Relaxed crystal structures

KCl2 (R-3m), relaxed in r2SCAN:
{"group": "R-3m", "cell": {"a": 4.742, "c": 32.562}, "sites": [["K", "6c", 0, 0, 0.2809], ["Cl", "6c", 0, 0, 0.4296], ["Cl", "3a", 0, 0, 0], ["Cl", "3b", 0, 0, 0.5]]}

NaBr2 (R-3m), relaxed in r2SCAN:
{"group": "R-3m", "cell": {"a": 4.377, "c": 34.142}, "sites": [["Na", "6c", 0, 0, 0.2838], ["Br", "6c", 0, 0, 0.4254], ["Br", "3a", 0, 0, 0], ["Br", "3b", 0, 0, 0.5]]}

Na2ICl3 (R-3m), relaxed in r2SCAN:
{"group": "R-3m", "cell": {"a": 4.198, "c": 33.061}, "sites": [["Na", "6c", 0, 0, 0.2858], ["Cl", "6c", 0, 0, 0.4222], ["Cl", "3a", 0, 0, 0], ["I", "3b", 0, 0, 0.5]]}

Na2BrCl3 (R-3m), relaxed in r2SCAN:
{"group": "R-3m", "cell": {"a": 4.138, "c": 32.218}, "sites": [["Na", "6c", 0, 0, 0.284], ["Cl", "6c", 0, 0, 0.4254], ["Cl", "3a", 0, 0, 0], ["Br", "3b", 0, 0, 0.5]]}

Li2BrCl3 (R-3m), relaxed in r2SCAN:
{"group": "R-3m", "cell": {"a": 3.793, "c": 30.869}, "sites": [["Li", "6c", 0, 0, 0.2849], ["Cl", "6c", 0, 0, 0.4221], ["Cl", "3a", 0, 0, 0], ["Br", "3b", 0, 0, 0.5]]}

K2IBr3 (R-3m), relaxed in r2SCAN:
{"group": "R-3m", "cell": {"a": 4.93, "c": 36.585}, "sites": [["K", "6c", 0, 0, 0.2838], ["Br", "6c", 0, 0, 0.4256], ["Br", "3a", 0, 0, 0], ["I", "3b", 0, 0, 0.5]]}

Na2ICl3 (P63/mmc), relaxed in r2SCAN:
{"group": "P6_3/mmc", "cell": {"a": 4.199, "c": 22.039}, "sites": [["Na", "4f", "1/3", "2/3", 0.5714], ["Cl", "4f", "1/3", "2/3", 0.1332], ["Cl", "2a", 0, 0, 0], ["I", "2c", "1/3", "2/3", 0.25]]}

Na2ICl3 (C2/m), relaxed in r2SCAN:
{"group": "C2/m", "cell": {"a": 7.255, "b": 4.16, "c": 11.238, "beta": 106.39}, "sites": [["Na", "4i", 0.3942, 0, 0.146], ["Cl", "4i", 0.7848, 0, 0.2747], ["Cl", "2a", 0, 0, 0], ["I", "2c", 0, 0, 0.5]]}

NaBr2 (C2/m), relaxed in r2SCAN:
{"group": "C2/m", "cell": {"a": 7.651, "b": 4.301, "c": 11.722, "beta": 107.66}, "sites": [["Na", "4i", 0.3985, 0, 0.1515], ["Br", "4i", 0.793, 0, 0.2839], ["Br", "2a", 0, 0, 0], ["Br", "2c", 0, 0, 0.5]]}

Na2Br3Cl (R-3m), relaxed in r2SCAN:
{"group": "R-3m", "cell": {"a": 4.254, "c": 33.75}, "sites": [["Na", "6c", 0, 0, 0.2872], ["Br", "6c", 0, 0, 0.4246], ["Cl", "3a", 0, 0, 0], ["Br", "3b", 0, 0, 0.5]]}

Li2AuCl3 (R-3m), relaxed in r2SCAN:
{"group": "R-3m", "cell": {"a": 3.657, "c": 30.714}, "sites": [["Li", "6c", 0, 0, 0.2155], ["Au", "3a", 0, 0, 0], ["Cl", "3b", 0, 0, 0.5], ["Cl", "6c", 0, 0, 0.0747]]}

Ag2BrCl3 (R-3m), relaxed in r2SCAN:
{"group": "R-3m", "cell": {"a": 4.032, "c": 32.255}, "sites": [["Ag", "6c", 0, 0, 0.2851], ["Cl", "6c", 0, 0, 0.4248], ["Cl", "3a", 0, 0, 0], ["Br", "3b", 0, 0, 0.5]]}

NaBr2 (C2/m), relaxed in r2SCAN:
{"group": "C2/m", "cell": {"a": 7.313, "b": 4.508, "c": 11.081, "beta": 94.32}, "sites": [["Na", "4i", 0.6755, 0, 0.1529], ["Br", "4i", 0.3457, 0, 0.2858], ["Br", "2a", 0, 0, 0], ["Br", "2d", 0, 0.5, 0.5]]}
